Relaxed point defects in Ba2Ti11O24 (P-1)

Each is one defect in a periodic cell, named by the atoms that it adds and removes. Nearby atoms may have rearranged, and its site needn't be the most stable one. Unless it was free, the lattice is the bulk crystal's, which may come from another functional.

One O vacancy (Ba4O47Ti22, charge +2), loosely relaxed in r2SCAN:
73
Lattice="-6.9002 7.6036 0.2035 -0.1335 -7.0175 7.6675 7.926 0.6754 7.6859" pbc="T T T"
O -0.628 1.046 1.551
O -2.354 3.03 1.873
Ti -3.792 6.698 2.253
Ti -1.404 -0.455 2.624
O -4.665 5.075 2.975
O -2.1 5.874 3.063
Ti -0.961 2.448 3.459
O -0.138 -1.102 3.671
O 2.44 -0.159 3.655
O -1.993 0.798 4.049
O 0.622 1.733 4.111
Ti 1.5 -1.879 4.245
O 3.131 2.455 4.881
O -1.745 3.172 4.869
O -4.343 2.393 4.966
O 0.575 -3.247 5.158
Ti 1.902 1.021 5.182
O 1.129 4.409 5.318
Ba -1.804 -1.949 5.645
Ti -2.694 1.617 5.679
Ba -1.277 5.642 5.749
O -3.993 5.245 5.774
O 3.639 0.213 6.094
O 1.035 -0.44 6.2
O -3.806 0.162 6.165
Ti 2.444 3.722 6.394
Ti -5.042 3.65 6.466
O 6.24 1.249 6.879
O 1.478 2.042 6.872
O -1.215 1.264 6.955
O -6.036 2.005 6.96
Ti 2.68 -1.307 7.21
O 4.206 2.86 7.192
Ti -4.743 -1.346 7.278
O -3.273 2.834 7.286
O 1.67 -2.83 7.719
Ti 0.469 0.644 7.75
O -0.784 4.071 7.822
O 2.328 4.843 7.854
O -3.21 -1.614 8.295
O 4.164 -1.594 8.268
Ti -1.789 2.561 8.329
Ti 5.489 2.259 8.366
O 6.917 -0.756 8.601
O 2.11 -0.036 8.589
O -0.587 -0.79 8.698
O -5.324 -0.031 8.66
Ti 5.951 -2.423 9.082
O -0.101 1.703 9.332
Ti -1.606 -2.214 9.387
O 4.637 1.075 9.378
O -2.722 1.063 9.458
Ba 2.179 -4.395 9.817
O 4.927 -3.987 9.79
Ti 3.522 -0.493 9.898
Ba 2.684 3.282 9.95
O -0.256 -3.143 10.212
Ti -0.973 0.388 10.409
O 0.342 4.547 10.418
O 2.567 -1.947 10.6
O 5.231 -1.144 10.603
Ti -0.533 3.198 11.382
O 0.25 -0.446 11.451
O 2.869 0.414 11.46
O -1.548 1.508 11.868
O 1.061 2.344 11.915
Ti 1.833 -1.213 12.076
O 5.663 -3.756 12.658
Ti 2.36 1.639 12.949
Ti 4.607 -5.345 13.289
O 3.357 -1.732 13.35
O 1.503 0.166 13.98
Ti 0.89 1.24 15.523

One Ba vacancy (Ba3O48Ti22, charge -2), loosely relaxed in r2SCAN:
73
Lattice="-6.9002 7.6036 0.2035 -0.1335 -7.0175 7.6675 7.926 0.6754 7.6859" pbc="T T T"
Ti 0.01 0.008 0.031
O -0.608 1.068 1.592
O -2.455 2.99 2.196
Ti -3.759 6.672 2.256
Ti -1.46 -0.39 2.609
O -4.724 5.038 2.976
Ti -0.922 2.495 3.495
O -0.163 -1.115 3.654
O 2.461 -0.235 3.702
O -1.988 0.792 4.106
Ti 1.456 -1.907 4.245
O 0.611 1.695 4.156
O 3.161 2.461 4.933
O -4.352 2.379 4.961
O -1.703 3.159 4.96
Ti 1.945 1.022 5.09
O 0.576 -3.256 5.205
O 1.13 4.415 5.297
Ba -1.823 -1.981 5.623
Ti -2.71 1.629 5.686
Ba -1.268 5.639 5.708
O -3.997 5.234 5.805
O 3.681 0.202 6.092
O 1.046 -0.406 6.199
O -3.833 0.153 6.181
Ti 1.828 -3.949 6.4
Ti 2.413 3.702 6.355
O 6.261 1.299 6.897
O -6.032 1.989 6.946
O 1.453 2.079 6.873
O -1.257 1.277 6.993
Ti 2.668 -1.294 7.21
O 4.195 2.861 7.249
Ti -4.793 -1.349 7.282
O -3.311 2.832 7.254
O -1.383 -3.558 7.712
Ti 0.431 0.694 7.733
O 1.68 -2.774 7.762
O -0.867 4.079 7.827
O 2.306 4.82 7.846
O 4.197 -1.527 8.224
O -3.288 -1.588 8.324
Ti 5.692 2.605 8.275
Ti -1.93 2.561 8.425
O 6.919 -0.748 8.604
O 2.128 0.044 8.57
O -0.569 -0.775 8.678
O -5.359 -0.064 8.675
Ti 5.937 -2.428 9.086
Ti -1.529 -2.432 9.18
O -0.156 1.719 9.346
O -2.734 1.044 9.441
O 4.737 1.103 9.377
O 4.906 -3.977 9.81
Ti 3.599 -0.374 9.812
Ba 2.731 3.229 9.927
O -0.285 -3.071 10.329
Ti -0.991 0.247 10.353
O 0.346 4.49 10.382
O 2.629 -1.917 10.494
O 5.238 -1.147 10.583
O -2.259 -1.16 10.661
Ti -0.56 3.118 11.33
O 0.281 -0.467 11.412
O 2.879 0.42 11.451
Ti 1.916 -1.273 11.94
O -1.535 1.445 11.885
O 1.069 2.333 11.896
O 5.651 -3.788 12.592
Ti 2.352 1.632 12.963
Ti 4.638 -5.37 13.313
O 3.347 -1.728 13.328
O 1.476 0.192 14.017

One Ti vacancy (Ba4O48Ti21, charge -4), loosely relaxed in r2SCAN:
73
Lattice="-6.9002 7.6036 0.2035 -0.1335 -7.0175 7.6675 7.926 0.6754 7.6859" pbc="T T T"
O -0.601 1.077 1.562
O -2.506 3.007 2.115
Ti -3.76 6.586 2.223
Ti -1.464 -0.372 2.607
O -4.771 5.049 3.008
O 2.504 -0.215 3.52
Ti -0.909 2.434 3.554
O -0.167 -1.06 3.652
O -2.044 0.804 4.092
O 0.533 1.747 4.095
Ti 1.521 -1.681 4.245
O -4.364 2.432 4.968
O -1.744 3.178 5.021
O 0.576 -3.133 5.213
O 1.126 4.403 5.267
Ba -1.827 -1.966 5.608
Ti 4.617 1.59 5.607
Ti -2.696 1.676 5.708
Ba -1.25 5.64 5.698
O -3.964 5.269 5.767
O 3.885 0.047 6.23
O -3.851 0.195 6.157
Ti 1.82 -3.892 6.279
O 1.046 -0.498 6.318
Ti 2.377 3.552 6.318
O 6.292 1.307 6.872
O -1.222 1.26 6.97
O -6.012 2.013 6.958
Ti 2.7 -1.222 7.153
O 1.424 2.252 7.234
O 4.168 2.832 7.245
O -3.289 2.804 7.309
Ti 0.538 0.688 7.614
O -1.365 -3.568 7.661
O 1.787 -2.836 7.763
O -0.86 4.102 7.834
O 2.304 4.823 7.818
O -3.272 -1.63 8.242
Ti 5.687 2.635 8.238
O 4.167 -1.578 8.338
Ti -1.818 2.518 8.388
O 6.893 -0.754 8.605
O -5.362 -0.063 8.639
O 2.15 0.035 8.603
O -0.57 -0.787 8.69
Ti 5.917 -2.417 9.103
Ti -1.522 -2.44 9.15
O -2.744 1.045 9.4
O 4.732 1.074 9.361
O -0.195 1.72 9.401
O 4.859 -3.992 9.802
Ti 3.607 -0.369 9.808
Ba 2.674 3.232 9.873
Ba 2.156 -4.53 10.06
O -0.245 -3.148 10.21
Ti -0.988 0.231 10.306
O 0.305 4.474 10.396
O 2.605 -1.94 10.57
O -2.25 -1.213 10.633
O 5.248 -1.135 10.623
O 0.266 -0.468 11.421
O 2.872 0.445 11.447
Ti -0.576 3.072 11.356
O -1.589 1.427 11.863
O 1.072 2.344 11.92
Ti 1.906 -1.23 12.019
O 3.043 -4.513 12.614
O 5.668 -3.81 12.602
Ti 2.391 1.644 12.968
O 3.35 -1.703 13.31
O 1.459 0.189 13.971
Ti 3.109 -0.724 14.955
Ti 7.757 -6.328 15.319

One Ti vacancy (Ba4O48Ti21, charge -3, atomic moments summing to 0.8 μB), loosely relaxed in r2SCAN:
73
Lattice="-6.9002 7.6036 0.2035 -0.1335 -7.0175 7.6675 7.926 0.6754 7.6859" pbc="T T T"
O -0.571 1.073 1.552
O -2.51 2.991 2.145
Ti -3.758 6.591 2.231
Ti -1.438 -0.374 2.575
O -4.764 5.065 3.019
O 2.496 -0.181 3.509
Ti -1.151 2.545 3.532
O -0.148 -0.996 3.673
O -1.998 0.855 4.087
O 0.469 1.746 4.19
Ti 1.537 -1.66 4.258
O 3.156 2.48 4.934
O -4.356 2.408 4.961
O -1.811 3.253 5.002
O 0.592 -3.129 5.199
O 1.125 4.345 5.22
Ba -1.818 -1.998 5.588
Ti 4.607 1.585 5.594
Ba -1.209 5.688 5.727
Ti -2.723 1.629 5.774
O -3.951 5.274 5.767
O 3.884 0.05 6.233
O -3.816 0.175 6.157
O 1.061 -0.499 6.311
Ti 2.377 3.539 6.308
Ti -5.061 3.711 6.455
O 6.293 1.303 6.877
O -6.004 2.007 6.947
O -1.209 1.27 6.957
Ti 2.707 -1.23 7.16
O 1.428 2.244 7.233
O 4.169 2.831 7.239
O -3.277 2.782 7.309
Ti 0.555 0.678 7.614
O -1.371 -3.578 7.68
O 1.801 -2.853 7.754
O -0.853 4.102 7.843
O 2.286 4.815 7.813
Ti 5.689 2.594 8.214
O -3.268 -1.663 8.254
O 4.182 -1.572 8.338
Ti -1.792 2.517 8.406
O 6.907 -0.755 8.613
O -5.346 -0.068 8.627
O 2.159 0.035 8.603
O -0.56 -0.8 8.686
Ti -1.507 -2.41 9.127
Ti 5.916 -2.412 9.112
O -2.737 1.046 9.393
O 4.747 1.087 9.364
O -0.191 1.717 9.403
O 4.847 -3.991 9.803
Ti 3.617 -0.367 9.813
Ba 2.659 3.259 9.879
Ba 2.126 -4.532 10.031
O -0.279 -3.168 10.271
Ti -0.989 0.233 10.326
O 0.297 4.485 10.416
O 2.614 -1.947 10.553
O -2.245 -1.212 10.628
O 5.258 -1.118 10.628
O 0.278 -0.474 11.417
O 2.88 0.435 11.45
Ti -0.587 3.08 11.354
O -1.585 1.418 11.859
O 1.066 2.341 11.915
Ti 1.908 -1.256 12.006
O 5.653 -3.82 12.603
Ti 2.374 1.64 12.943
O 3.341 -1.717 13.31
O 1.47 0.182 13.963
Ti 3.105 -0.75 14.961
Ti 0.893 1.285 15.517

One interstitial O atom (Ba4O49Ti22, charge -2), loosely relaxed in r2SCAN:
75
Lattice="-6.9002 7.6036 0.2035 -0.1335 -7.0175 7.6675 7.926 0.6754 7.6859" pbc="T T T"
O -5.472 6.262 0.889
O -0.719 1.153 1.709
O -2.509 3.035 2.229
Ti -1.489 -0.392 2.657
O -4.713 5.081 2.963
Ti -0.975 2.482 3.515
O -0.145 -1.089 3.665
O 2.501 -0.255 3.78
O -2.001 0.802 4.149
O 0.641 1.719 4.132
Ti 1.501 -1.876 4.235
O 3.185 2.351 4.881
O -4.32 2.419 4.996
O -1.696 3.168 4.991
O 0.596 -3.252 5.192
Ti 1.911 0.951 5.157
O 1.143 4.411 5.195
Ba -1.742 -1.986 5.648
Ti -2.715 1.622 5.719
Ti 4.845 1.6 5.707
Ba -1.273 5.641 5.686
O -3.966 5.219 5.81
O 1.049 -0.47 6.217
O -3.797 0.15 6.201
O 3.711 0.154 6.151
Ti 2.425 3.607 6.268
Ti -5.027 3.667 6.511
O 1.456 2.025 6.82
O 6.3 1.336 6.941
O -5.999 1.98 6.936
O -1.216 1.28 6.975
Ti 2.711 -1.28 7.223
O 4.194 2.802 7.193
O -3.27 2.855 7.319
O -1.429 -3.543 7.738
O 2.373 4.63 7.743
O 1.71 -2.808 7.756
Ti 0.427 0.628 7.807
O -0.791 4.139 7.831
Ti 0.211 -6.855 8.035
O 4.184 -1.567 8.284
O -3.254 -1.533 8.265
Ti 5.685 2.579 8.256
Ti -1.78 2.582 8.357
O 2.143 0.053 8.558
O -0.569 -0.778 8.68
O 6.866 -0.664 8.689
Ti 5.99 -2.337 9.089
O 1.587 -6.344 9.159
Ti -1.657 -2.435 9.221
O -0.111 1.723 9.325
O -2.698 1.096 9.412
O 4.698 1.154 9.38
O 4.933 -3.964 9.787
Ti -4.122 -0.22 9.755
Ti 3.589 -0.278 9.861
Ba 2.713 3.264 9.94
Ba 2.277 -4.124 10.024
O -0.306 -3.102 10.305
Ti -1.12 0.26 10.336
O 0.343 4.538 10.412
O 2.542 -1.714 10.554
O -2.322 -1.116 10.629
O 5.197 -1.122 10.629
Ti -0.56 3.143 11.347
O 0.219 -0.422 11.419
O 2.901 0.572 11.423
O -1.534 1.468 11.881
O 1.063 2.389 11.917
Ti 1.804 -1.104 12.067
O 5.645 -3.783 12.607
Ti 2.336 1.646 12.961
O 3.406 -1.842 13.222
O 1.611 0.093 13.805
Ti 3.205 -0.812 14.8

One interstitial O atom (Ba4O49Ti22, charge -1, atomic moments summing to 0.9 μB), relaxed in r2SCAN:
75
Lattice="-6.9002 7.6036 0.2035 -0.1335 -7.0175 7.6675 7.926 0.6754 7.6859" pbc="T T T"
O -5.603 6.258 1.151
O -0.603 1.099 1.619
O -2.46 3.008 2.231
Ti -1.468 -0.393 2.609
O -4.606 5.035 3.048
O -0.144 -1.092 3.62
Ti -1.005 2.489 3.569
O 2.462 -0.188 3.698
O -1.988 0.819 4.131
O 0.627 1.723 4.15
Ti 1.501 -1.856 4.235
O 3.168 2.405 4.887
O -4.335 2.412 4.986
O -1.712 3.187 5.021
O 0.585 -3.215 5.166
Ti 1.916 0.981 5.173
O 1.148 4.419 5.251
Ba -1.775 -1.953 5.636
Ti -2.728 1.605 5.742
Ba -1.254 5.672 5.723
O -3.973 5.247 5.809
O 3.68 0.187 6.128
O 1.044 -0.45 6.208
O -3.825 0.161 6.195
Ti 2.425 3.644 6.313
Ti -5.05 3.677 6.485
O 1.463 2.043 6.842
O 6.286 1.328 6.926
O -6.115 2.072 6.857
O -1.232 1.261 6.985
Ti 2.691 -1.285 7.221
O 4.2 2.838 7.222
O -3.29 2.828 7.326
O -1.428 -3.521 7.736
O 1.698 -2.814 7.747
Ti 0.057 -6.939 7.822
Ti 0.44 0.643 7.803
O -0.815 4.113 7.832
O 2.329 4.709 7.792
O 4.164 -1.559 8.283
O -3.302 -1.497 8.312
Ti 5.702 2.607 8.258
Ti -1.794 2.566 8.37
O 6.786 -0.686 8.604
O 2.134 0.041 8.576
O -0.551 -0.779 8.701
O -5.034 1.044 8.817
Ti 5.958 -2.361 9.085
Ti -1.57 -2.427 9.238
O -0.093 1.724 9.326
O 4.709 1.141 9.389
O -2.634 1.099 9.498
O 4.906 -3.965 9.798
Ti -3.974 -0.309 9.831
Ba 2.188 -4.289 9.93
Ti 3.607 -0.299 9.85
Ba 2.729 3.271 9.942
O -0.268 -3.119 10.31
Ti -1.042 0.277 10.363
O 0.334 4.541 10.4
O 2.578 -1.837 10.549
O 5.209 -1.117 10.621
O -2.26 -1.128 10.65
Ti -0.568 3.165 11.346
O 0.265 -0.418 11.465
O 2.885 0.489 11.46
O -1.515 1.475 11.913
O 1.066 2.376 11.872
Ti 1.864 -1.17 12.015
O 5.639 -3.764 12.611
Ti 2.319 1.684 12.958
O 3.377 -1.761 13.311
Ti 4.688 -5.388 13.351
O 1.551 0.214 14.011
Ti 3.129 -0.741 14.887

One interstitial Ba atom (Ba5O48Ti22, charge +2), relaxed in r2SCAN:
75
Lattice="-6.9002 7.6036 0.2035 -0.1335 -7.0175 7.6675 7.926 0.6754 7.6859" pbc="T T T"
Ti -2.063 1.978 0.547
O -0.515 1.127 1.554
O -2.362 3.046 2.163
Ti -3.713 6.531 2.301
Ti -1.4 -0.399 2.54
O -4.767 5.019 2.938
Ti -0.999 2.54 3.584
O -0.146 -1.065 3.65
O 2.445 -0.226 3.695
O -1.966 0.899 4.078
Ti 1.448 -1.868 4.217
O 0.607 1.739 4.187
O -4.362 2.4 4.941
O 0.557 -3.269 5.097
O -1.72 3.24 5.055
Ti 1.912 1.041 5.205
O 1.403 4.433 5.363
Ba -1.69 -1.956 5.598
Ba -1.473 5.762 5.562
Ti 4.841 1.513 5.686
Ti -2.718 1.654 5.671
O -4.051 5.254 5.809
O -3.797 0.148 6.068
O 3.606 0.16 6.127
Ti 3.031 3.826 6.103
O 0.99 -0.39 6.254
Ti -5.088 3.651 6.455
O 6.311 1.213 6.891
O -6.072 2.009 6.881
O 1.462 2.116 6.881
O -1.301 1.339 7.006
Ti 2.55 -1.257 7.236
Ti -4.532 -1.177 7.231
O 4.332 2.76 7.171
O -3.546 2.571 7.321
O -1.255 -3.532 7.693
O 1.692 -2.829 7.748
Ti 0.465 0.817 7.744
O 2.948 4.77 7.744
Ba 0.568 4.587 7.966
O -1.799 4.179 8.129
O -3.08 -1.469 8.298
O 4.079 -1.295 8.314
Ti -2.106 2.363 8.441
O 7.024 -0.64 8.639
O -5.225 -0.043 8.631
O 2.05 0.145 8.623
O -0.509 -0.732 8.723
Ti -1.403 -2.394 9.167
O 4.78 1.246 9.349
O -0.237 1.839 9.338
O -2.763 0.962 9.529
Ti 4.817 -2.612 9.635
Ba 1.861 -4.637 9.719
Ti 3.6 -0.071 9.761
Ba 2.993 3.21 10.038
O 4.471 -4.331 10.12
O -0.186 -3.097 10.344
Ti -0.933 0.233 10.338
O -0.292 4.593 10.388
O 2.842 -2.04 10.454
O -2.191 -1.214 10.679
O 5.137 -0.93 10.656
O 0.334 -0.531 11.382
O 2.81 0.461 11.415
Ti -0.601 3.055 11.382
Ti 1.969 -1.294 11.85
O 1.097 2.411 11.824
O -1.463 1.318 11.959
O 3.089 -4.663 12.515
O 5.623 -3.865 12.658
Ti 2.3 1.649 12.945
O 3.592 -1.632 13.119
O 1.547 0.136 14.022
Ti 0.932 1.214 15.543

One interstitial Ba atom (Ba5O48Ti22, charge +3, atomic moments summing to 0.9 μB), loosely relaxed in r2SCAN:
75
Lattice="-6.9002 7.6036 0.2035 -0.1335 -7.0175 7.6675 7.926 0.6754 7.6859" pbc="T T T"
Ti -2.058 1.988 0.545
O -0.517 1.121 1.558
O -2.348 3.045 2.163
Ti -3.737 6.485 2.321
Ti -1.402 -0.41 2.52
O -4.772 5.013 2.971
O -0.161 -1.055 3.648
Ti -0.966 2.547 3.57
O 2.452 -0.233 3.695
O -1.978 0.899 4.076
Ti 1.424 -1.841 4.233
O 0.616 1.727 4.175
O -4.346 2.423 4.973
O 0.52 -3.25 5.101
O -1.687 3.232 5.059
Ti 1.928 1.053 5.2
O 1.408 4.426 5.341
Ba -1.496 5.771 5.543
Ba -1.707 -1.925 5.612
Ti -2.682 1.657 5.62
Ti 4.852 1.528 5.683
O -4.067 5.26 5.809
O -3.794 0.2 6.14
O 3.622 0.171 6.125
Ti 3.019 3.824 6.119
Ti 1.757 -3.919 6.245
O 1.002 -0.395 6.236
O 6.333 1.242 6.883
O -6.013 2.015 6.931
O 1.469 2.112 6.871
O -1.305 1.302 7.006
Ti 2.559 -1.263 7.229
Ti -4.549 -1.173 7.246
O 4.338 2.79 7.168
O -3.519 2.694 7.389
O -1.24 -3.533 7.687
O 1.667 -2.8 7.748
Ti 0.479 0.782 7.717
O 2.877 4.775 7.764
Ba 0.507 4.562 7.897
Ti 1.064 8.222 7.882
O -1.89 4.093 8.033
O -3.11 -1.522 8.314
O 4.092 -1.328 8.315
Ti -2.042 2.252 8.504
O 7.02 -0.651 8.628
O 2.055 0.135 8.615
O -0.509 -0.732 8.718
O -5.24 -0.059 8.651
Ti -1.398 -2.401 9.156
O 4.786 1.237 9.339
O -0.235 1.84 9.324
O -2.79 0.931 9.514
Ba 1.866 -4.646 9.703
Ti 4.775 -2.608 9.653
Ti 3.603 -0.065 9.763
Ba 3.003 3.22 10.034
O 4.477 -4.346 10.105
O -0.178 -3.09 10.344
O -0.329 4.587 10.327
Ti -0.913 0.208 10.351
O 2.867 -2.039 10.469
O -2.183 -1.211 10.68
O 5.132 -0.942 10.656
O 0.356 -0.526 11.382
O 2.837 0.474 11.424
Ti -0.594 3.061 11.377
O 1.108 2.432 11.846
Ti 1.987 -1.292 11.868
O -1.457 1.328 11.946
O 3.099 -4.649 12.515
O 5.624 -3.849 12.638
Ti 2.318 1.66 12.951
O 3.582 -1.617 13.154
O 1.559 0.157 14.017

One interstitial Ti atom (Ba4O48Ti23, charge +4), loosely relaxed in r2SCAN:
75
Lattice="-6.9002 7.6036 0.2035 -0.1335 -7.0175 7.6675 7.926 0.6754 7.6859" pbc="T T T"
Ti -2.239 2.005 0.564
O -5.371 6.824 1.103
O -0.644 1.064 1.549
O -2.464 2.986 2.206
Ti -1.627 -0.292 2.591
O -4.857 4.998 2.966
O -2.128 5.874 3.049
O -0.088 -1.251 3.322
Ti -0.982 2.497 3.522
O 2.446 -0.189 3.694
O -1.963 0.75 4.12
O 0.608 1.703 4.108
Ti 1.468 -1.805 4.33
O 3.089 2.509 4.949
O -4.358 2.394 4.979
O -1.735 3.151 5
O 0.555 -3.196 5.175
Ti 1.876 1.053 5.199
O 1.122 4.416 5.376
Ba -1.806 -1.941 5.613
Ti -2.709 1.688 5.718
Ba -1.285 5.678 5.739
O -3.997 5.241 5.765
O 3.623 0.231 6.096
O 1.016 -0.458 6.162
O -3.858 0.165 6.226
Ti -5.047 3.687 6.463
Ti 2.378 3.707 6.482
O 6.219 1.318 6.875
O 1.425 2.057 6.9
O -1.264 1.236 6.985
O -6.026 2.019 6.995
Ti 2.623 -1.263 7.178
Ti -4.677 -1.203 7.225
O -3.321 2.798 7.299
O 4.142 2.886 7.264
O -1.398 -3.522 7.715
O 1.696 -2.794 7.716
Ti 0.406 0.627 7.808
O -0.932 4.07 7.815
O 2.183 4.907 8.046
O 4.133 -1.56 8.251
Ti -1.828 2.497 8.339
O -3.291 -1.544 8.376
O 6.883 -0.832 8.557
O 2.091 0.005 8.579
O -0.578 -0.776 8.732
Ti 5.61 -2.467 9.046
Ti -1.55 -2.421 9.198
O -0.157 1.7 9.341
O 4.714 1.049 9.373
O -2.804 1.089 9.452
Ti 1.482 5.899 9.553
Ba 2.099 -4.381 9.818
O 4.86 -3.998 9.82
Ti 3.525 -0.42 9.878
Ba 2.79 2.937 9.917
Ti -3.801 -0.332 9.966
O 0.368 4.547 10.228
O -0.273 -3.111 10.321
Ti -0.965 0.257 10.416
O 2.585 -1.927 10.619
O 5.187 -1.149 10.585
Ti -0.568 3.128 11.371
O 0.281 -0.442 11.476
O 2.87 0.447 11.475
O -1.55 1.514 11.869
O 1.061 2.403 11.918
Ti 1.866 -1.242 12.095
O 5.628 -3.757 12.59
Ti 2.336 1.64 12.935
Ti 4.568 -5.326 13.307
O 3.319 -1.746 13.465
O 1.484 0.219 13.984
Ti 7.739 -6.212 15.248

O in place of one Ba atom (Ba3O49Ti22, charge +2), loosely relaxed in r2SCAN:
74
Lattice="-6.9002 7.6036 0.2035 -0.1335 -7.0175 7.6675 7.926 0.6754 7.6859" pbc="T T T"
O -0.58 1.019 1.554
O -2.414 2.971 2.162
Ti -3.813 6.629 2.294
Ti -1.42 -0.434 2.631
O -2.145 5.82 2.971
O -4.715 5.041 3.089
Ti -0.972 2.476 3.491
O -0.149 -1.153 3.673
O 2.471 -0.255 3.75
O -1.971 0.78 4.079
O 0.621 1.723 4.065
Ti 1.447 -1.893 4.351
Ti 1.916 1.074 5.041
O -4.364 2.383 4.963
O -1.741 3.118 4.964
O 0.577 -3.283 5.295
O 1.112 4.358 5.314
Ba -1.851 -2.025 5.597
Ti -2.647 1.566 5.722
Ba -1.333 5.565 5.697
O 2.811 -2.42 5.863
O -3.833 0.119 6.124
O 3.724 0.199 6.108
O 1.068 -0.403 6.198
Ti -5.013 3.402 6.397
Ti 2.502 3.659 6.383
O 1.457 2.061 6.846
O 6.282 1.285 6.872
O -6.023 1.874 6.873
O -1.269 1.243 6.992
Ti 2.815 -0.989 7.112
O 4.241 2.889 7.201
Ti -4.752 -1.372 7.258
O -3.35 2.774 7.283
O -1.315 -3.556 7.685
Ti 0.437 0.716 7.73
Ti 7.886 0.63 7.757
O -0.921 4.046 7.835
O 2.32 4.806 7.816
Ti 5.755 2.632 8.209
O 1.782 -2.781 8.343
O -3.277 -1.639 8.314
O 4.176 -1.513 8.275
Ti -1.951 2.538 8.465
O 6.909 -0.771 8.596
O -5.369 -0.129 8.632
O 2.127 0.088 8.59
O -0.542 -0.805 8.683
Ti 5.904 -2.455 9.078
Ti -1.568 -2.402 9.126
O 4.736 1.133 9.345
O -0.198 1.719 9.353
O -2.747 1.003 9.473
O 1.804 -3.044 9.606
O 4.887 -3.981 9.821
Ti 3.676 -0.238 9.764
Ba 2.786 3.295 9.908
O -0.299 -3.064 10.322
O 2.396 -2.09 10.319
Ti -1.065 0.236 10.329
O 0.348 4.482 10.359
O 5.207 -1.132 10.582
Ti -0.468 3.066 11.244
O 0.25 -0.538 11.412
O 2.879 0.261 11.416
O 1.136 2.272 11.804
O -1.5 1.404 11.874
Ti 1.727 -1.225 12.196
O 5.731 -3.842 12.547
O 3.065 -4.585 12.563
Ti 2.364 1.519 12.896
Ti 4.741 -5.294 13.21
O 3.348 -1.8 13.301
O 1.496 0.051 13.84

O in place of one Ba atom (Ba3O49Ti22, charge -2), loosely relaxed in r2SCAN:
74
Lattice="-6.9002 7.6036 0.2035 -0.1335 -7.0175 7.6675 7.926 0.6754 7.6859" pbc="T T T"
O -0.604 1.03 1.594
O -2.45 2.97 2.206
Ti -3.771 6.635 2.3
Ti -1.445 -0.42 2.629
O -4.702 5.023 3.033
O -2.122 5.838 3.015
Ti -0.928 2.48 3.481
O -0.14 -1.145 3.666
O 2.482 -0.248 3.734
O -1.969 0.761 4.1
O 0.619 1.688 4.13
Ti 1.456 -1.952 4.325
O 3.177 2.444 4.934
O -4.35 2.367 4.998
O -1.698 3.128 4.959
Ti 1.941 1.027 5.074
O 0.589 -3.282 5.229
O 1.137 4.394 5.313
Ba -1.812 -2.01 5.634
Ti -2.694 1.602 5.692
Ba -1.244 5.593 5.705
O -3.987 5.199 5.927
O 3.682 0.188 6.117
O 1.042 -0.394 6.189
O -3.828 0.123 6.189
Ti 2.437 3.695 6.37
Ti 1.86 -3.999 6.513
O 6.251 1.263 6.902
O -6.064 1.934 6.925
O 1.452 2.08 6.879
O -1.237 1.238 6.99
Ti 2.766 -1.13 7.176
O -3.255 2.752 7.22
Ti -4.767 -1.356 7.29
O 4.201 2.84 7.253
O -1.392 -3.596 7.728
O 1.3 -2.473 7.723
Ti 0.439 0.709 7.731
O -0.881 4.057 7.847
O 2.327 4.803 7.861
Ti 1.031 8.235 7.915
O 4.184 -1.556 8.246
O -3.276 -1.614 8.338
Ti 5.688 2.559 8.299
O 1.892 -3.643 8.357
Ti -1.926 2.52 8.468
O 6.911 -0.786 8.605
O 2.15 0.081 8.594
O -0.586 -0.763 8.704
O -5.357 -0.095 8.691
Ti 5.928 -2.447 9.097
Ti -1.514 -2.446 9.173
O 4.739 1.083 9.387
O -0.167 1.721 9.366
O -2.738 1.025 9.463
O 4.897 -3.998 9.827
Ti 3.591 -0.382 9.866
Ba 2.748 3.226 9.967
O -0.289 -3.076 10.343
Ti -0.992 0.216 10.357
O 0.349 4.469 10.386
O 2.616 -1.924 10.513
O 5.24 -1.165 10.602
Ti -0.532 3.091 11.315
O 0.282 -0.476 11.436
O 2.889 0.405 11.472
O -1.536 1.433 11.905
O 1.077 2.305 11.884
Ti 1.908 -1.289 11.971
O 5.676 -3.814 12.603
Ti 2.358 1.625 12.987
Ti 4.678 -5.337 13.293
O 3.362 -1.756 13.344
O 1.481 0.15 14.016

O in place of one Ba atom (Ba3O49Ti22, charge -4), relaxed in r2SCAN:
74
Lattice="-6.9002 7.6036 0.2035 -0.1335 -7.0175 7.6675 7.926 0.6754 7.6859" pbc="T T T"
O -0.588 1.054 1.591
O -2.433 2.985 2.185
Ti -3.816 6.506 2.326
Ti -1.413 -0.461 2.608
O -2.117 5.814 2.999
O -4.716 4.953 3.073
Ti -0.832 2.431 3.396
O -0.124 -1.202 3.685
O 2.495 -0.306 3.736
O -1.909 0.758 4.033
O 0.705 1.674 4.066
Ti 1.459 -2 4.401
O -4.276 2.243 4.737
O -1.586 3.113 4.871
Ti 1.992 1.001 5.072
O 1.121 4.429 5.305
O 0.622 -3.297 5.368
Ti -2.632 1.639 5.601
Ba -1.798 -1.946 5.656
Ba -1.305 5.558 5.721
O -3.986 5.225 5.944
O 1.089 -0.358 6.148
O 3.714 0.223 6.084
O -3.831 0.145 6.196
Ti 2.418 3.711 6.34
Ti 1.884 -3.9 6.778
O -1.235 1.056 6.801
O 1.431 2.122 6.85
O 6.277 1.283 6.901
O -6.003 1.958 6.935
O -3.225 2.9 6.926
Ti -4.76 -1.322 7.241
Ti 2.638 -1.121 7.238
O 4.209 2.857 7.258
O -1.371 -3.568 7.712
Ti 0.286 0.831 7.733
O 1.494 -2.439 7.789
O 2.323 4.819 7.826
O -1.088 4.078 7.894
O -3.292 -1.629 8.328
O 4.162 -1.502 8.28
Ti 5.701 2.581 8.298
O 6.914 -0.771 8.603
O 2.173 0.17 8.599
O 2.391 -4.512 8.721
O -0.592 -0.755 8.689
O -5.365 -0.127 8.705
Ti -2.83 2.734 8.802
Ti 5.873 -2.467 9.073
Ti -1.497 -2.427 9.174
O 4.756 1.106 9.369
O -0.113 1.688 9.392
O -2.79 0.981 9.482
Ti 3.595 -0.348 9.828
Ba 2.695 3.167 9.874
O 4.835 -3.872 10.019
O -0.231 -3.094 10.27
Ti -0.997 0.271 10.338
O 0.356 4.449 10.351
O 2.59 -1.895 10.495
O 5.236 -1.116 10.637
Ti -0.53 3.137 11.335
O 0.239 -0.472 11.434
O 2.859 0.407 11.465
Ti 1.894 -1.247 11.942
O -1.542 1.465 11.884
O 1.071 2.324 11.894
O 3.062 -4.545 12.6
O 5.72 -3.786 12.647
Ti 2.409 1.699 12.955
Ti 4.677 -5.334 13.304
O 3.363 -1.731 13.311
O 1.48 0.175 14.024
Ti 0.92 1.23 15.552
